Relaxed structures: Gd7O12

In Gd7O12, one O atom in 24 (3-fold site) was replaced by N or S. All runs used one cell of 38 atoms, in which the atoms and the lattice relaxed.

Gd7O12 (R-3), spin-polarized, relaxed in PBEsol:
{"group": "R-3", "cell": {"a": 10.031, "c": 9.319}, "sites": [["Gd", "3a", 0, 0, 0], ["Gd", "18f", 0.0479, 0.7897, 0.6513], ["O", "18f", 0.0372, 0.8161, 0.3992], ["O", "18f", 0.045, 0.8293, 0.8926]]}

Gd7O12 (R-3), spin-polarized, relaxed in r2SCAN:
{"group": "R-3", "cell": {"a": 10.127, "c": 9.421}, "sites": [["Gd", "3a", 0, 0, 0], ["Gd", "18f", 0.0474, 0.7894, 0.6506], ["O", "18f", 0.0372, 0.8167, 0.3987], ["O", "18f", 0.0459, 0.8298, 0.892]]}

Gd7O12 (R-3), spin-polarized, relaxed in r2SCAN50:
{"group": "R-3", "cell": {"a": 10.024, "c": 9.626}, "sites": [["Gd", "3a", 0, 0, 0], ["Gd", "18f", 0.0361, 0.7834, 0.6378], ["O", "18f", 0.0327, 0.8116, 0.3999], ["O", "18f", 0.0675, 0.8422, 0.8844]]}

N substituting for O (3-fold site) in Gd7O12 (R-3), 1 in 24, spin-polarized, relaxed in PBEsol (doubtful):
38
Lattice="5.0375 -2.8952 6.2395 -4.998 -2.9097 6.2009 -0.0323 -5.8086 -6.2219" pbc="T T T"
O 1.27 -7.391 -2.499
O -2.041 -6.117 -2.523
O 0.695 -3.87 -2.485
O -0.764 -7.796 -0.655
O 2.007 -5.483 -0.596
O -1.293 -4.214 -0.614
Gd -2.346 -6.236 -0.155
Gd 1.536 -7.651 -0.147
Gd 0.823 -3.547 -0.138
Gd -5 -8.705 -0.038
O -3.073 -8.326 1.018
O 3.726 -7.207 1.005
O -0.61 -1.867 0.971
O 1.272 -7.309 2.095
O -1.959 -6.142 2.126
O 0.587 -3.915 2.147
Gd -3.564 -4.744 2.899
Gd 0.823 -9.367 2.985
Gd 2.644 -3.324 2.992
Gd 0.034 -5.864 3.08
Gd 3.486 -6.872 3.248
Gd -0.799 -2.171 3.218
Gd -2.68 -8.276 3.265
O -0.645 -7.687 4.108
O 1.948 -5.421 4.112
N -1.376 -4.336 4.115
O 0.682 -9.738 5.216
O -3.597 -4.404 5.174
O 3.107 -3.283 5.223
Gd -0.814 -8.062 6.345
Gd 2.381 -5.39 6.355
Gd -1.5 -3.978 6.474
O 1.302 -7.401 6.799
O -2.031 -6.135 6.855
O 0.778 -3.899 6.869
O -0.734 -7.726 8.694
O 2.091 -5.511 8.745
O -1.265 -4.204 8.736

S substituting for O (3-fold site) in Gd7O12 (R-3), 1 in 24, spin-polarized, relaxed in PBEsol:
38
Lattice="5.1129 -3.1192 6.3291 -5.1987 -2.7115 6.5837 0.3959 -5.7375 -6.4191" pbc="T T T"
O -1.458 -6.191 -2.644
O 1.637 -7.489 -2.538
O 0.922 -3.632 -2.426
O -1.271 -4.164 -0.717
O 2.271 -5.385 -0.591
Gd 1.937 -7.533 -0.2
Gd -2.161 -6.062 -0.078
Gd 0.835 -3.647 -0.058
Gd 5.231 -8.618 -0.035
O -0.298 -7.287 0.381
O -0.541 -1.918 0.729
O 4.112 -6.989 0.842
O -3.326 -8.437 1.557
O 1.873 -7.857 2.067
O 0.499 -4.243 2.082
O -2.037 -6.063 2.282
Gd 0.185 -6.478 2.567
Gd -3.575 -4.633 2.854
Gd -0.715 -2.198 2.899
O -0.7 -8.773 2.976
Gd 1.528 -9.763 3.099
Gd 3.776 -7.05 3.226
Gd 2.427 -3.7 3.219
Gd -2.792 -7.956 3.68
O 2.034 -5.806 3.956
O -0.845 -6.285 4.84
S -0.478 -4.78 4.897
O -1.826 -4.005 4.892
O 1.401 -10.395 5.154
O 2.838 -3.493 5.472
Gd 2.482 -5.68 6.251
O 0.116 -4.612 6.33
O 1.286 -7.665 6.922
Gd -0.967 -7.489 6.981
Gd -1.833 -3.53 7.392
O -2.377 -5.687 7.581
O 2.216 -5.681 8.589
O -0.764 -7.431 9.192

S substituting for O (3-fold site) in Gd7O12 (R-3), 1 in 24, spin-polarized, relaxed in r2SCAN:
38
Lattice="5.1548 -3.1377 6.3701 -5.2433 -2.7287 6.6275 0.3989 -5.7796 -6.4646" pbc="T T T"
O -1.466 -6.239 -2.675
O 1.644 -7.538 -2.57
O 0.926 -3.66 -2.447
O -1.283 -4.203 -0.714
O 2.295 -5.424 -0.601
Gd 1.948 -7.584 -0.205
Gd -2.185 -6.113 -0.076
Gd 0.839 -3.677 -0.061
Gd 5.272 -8.678 -0.045
O -0.304 -7.34 0.377
O -0.542 -1.929 0.737
O 4.155 -7.036 0.85
O -3.346 -8.467 1.547
O 1.882 -7.913 2.072
O 0.512 -4.286 2.089
O -2.046 -6.094 2.305
Gd 0.188 -6.521 2.588
Gd -3.61 -4.667 2.868
Gd -0.725 -2.22 2.919
O -0.71 -8.84 3.004
Gd 1.538 -9.834 3.111
Gd 3.807 -7.106 3.244
Gd 2.446 -3.726 3.239
Gd -2.822 -8.011 3.697
O 2.058 -5.852 3.98
O -0.841 -6.296 4.881
S -0.489 -4.799 4.948
O -1.834 -4.038 4.941
O 1.409 -10.471 5.175
O 2.853 -3.514 5.509
Gd 2.503 -5.724 6.287
O 0.107 -4.633 6.371
O 1.288 -7.718 6.959
Gd -0.977 -7.538 7.025
Gd -1.853 -3.552 7.449
O -2.403 -5.719 7.628
O 2.23 -5.724 8.644
O -0.771 -7.465 9.251

S substituting for O (3-fold site) in Gd7O12 (R-3), 1 in 24, spin-polarized, relaxed in HSE06:
38
Lattice="5.1573 -3.1333 6.3848 -5.2405 -2.7347 6.6336 0.3867 -5.7954 -6.4812" pbc="T T T"
O -1.457 -6.248 -2.728
O 1.628 -7.559 -2.582
O 0.916 -3.669 -2.457
O -1.292 -4.224 -0.714
O 2.292 -5.437 -0.618
Gd 1.94 -7.594 -0.212
Gd 5.265 -8.685 -0.055
Gd -2.199 -6.126 -0.055
Gd 0.833 -3.697 -0.065
O -0.317 -7.353 0.384
O -0.538 -1.934 0.718
O 4.147 -7.052 0.842
O -3.35 -8.485 1.527
O 1.87 -7.914 2.071
O 0.51 -4.301 2.086
O -2.059 -6.109 2.314
Gd 0.176 -6.536 2.593
Gd -3.622 -4.677 2.863
Gd -0.718 -2.214 2.899
O -0.719 -8.853 3.001
Gd 1.555 -9.834 3.118
Gd 3.802 -7.11 3.246
Gd 2.435 -3.741 3.246
Gd -2.842 -8.032 3.684
O 2.059 -5.858 3.993
O -0.82 -6.29 4.897
S -0.49 -4.801 4.966
O -1.83 -4.055 4.973
O 1.397 -10.447 5.186
O 2.856 -3.51 5.519
Gd 2.507 -5.731 6.295
O 0.109 -4.629 6.376
O 1.283 -7.718 6.985
Gd -0.986 -7.557 7.032
Gd -1.842 -3.567 7.472
O -2.407 -5.737 7.64
O 2.235 -5.728 8.668
O -0.78 -7.488 9.254

S substituting for O (3-fold site) in Gd7O12 (R-3), 1 in 24, spin-polarized, relaxed in r2SCAN50:
38
Lattice="5.1396 -3.1274 6.349 -5.2209 -2.7174 6.6011 0.3959 -5.7633 -6.443" pbc="T T T"
O -1.451 -6.219 -2.686
O 1.645 -7.516 -2.565
O 0.919 -3.647 -2.441
O -1.282 -4.196 -0.713
O 2.292 -5.4 -0.611
Gd 1.945 -7.556 -0.205
Gd -2.178 -6.1 -0.064
Gd 0.83 -3.67 -0.068
Gd 5.252 -8.653 -0.046
O -0.303 -7.326 0.377
O -0.536 -1.922 0.718
O 4.136 -7.011 0.84
O -3.326 -8.425 1.525
O 1.875 -7.884 2.063
O 0.51 -4.266 2.081
O -2.034 -6.076 2.306
Gd 0.192 -6.499 2.587
Gd -3.602 -4.65 2.855
Gd -0.711 -2.213 2.894
O -0.697 -8.811 2.993
Gd 1.545 -9.797 3.101
Gd 3.796 -7.083 3.231
Gd 2.435 -3.716 3.231
Gd -2.81 -7.981 3.674
O 2.047 -5.833 3.969
O -0.814 -6.252 4.867
S -0.496 -4.782 4.946
O -1.821 -4.057 4.955
O 1.413 -10.438 5.155
O 2.837 -3.504 5.496
Gd 2.495 -5.712 6.261
O 0.096 -4.619 6.333
O 1.287 -7.689 6.937
Gd -0.972 -7.508 6.993
Gd -1.841 -3.542 7.423
O -2.387 -5.702 7.599
O 2.232 -5.708 8.618
O -0.765 -7.441 9.216
